Relaxed crystal structures

Tm3InO (Pm-3m), relaxed in r2SCAN+rVV10:
{"group": "Pm-3m", "cell": {"a": 4.644}, "sites": [["Tm", "3c", 0, 0.5, 0.5], ["In", "1a", 0, 0, 0], ["O", "1b", 0.5, 0.5, 0.5]]}
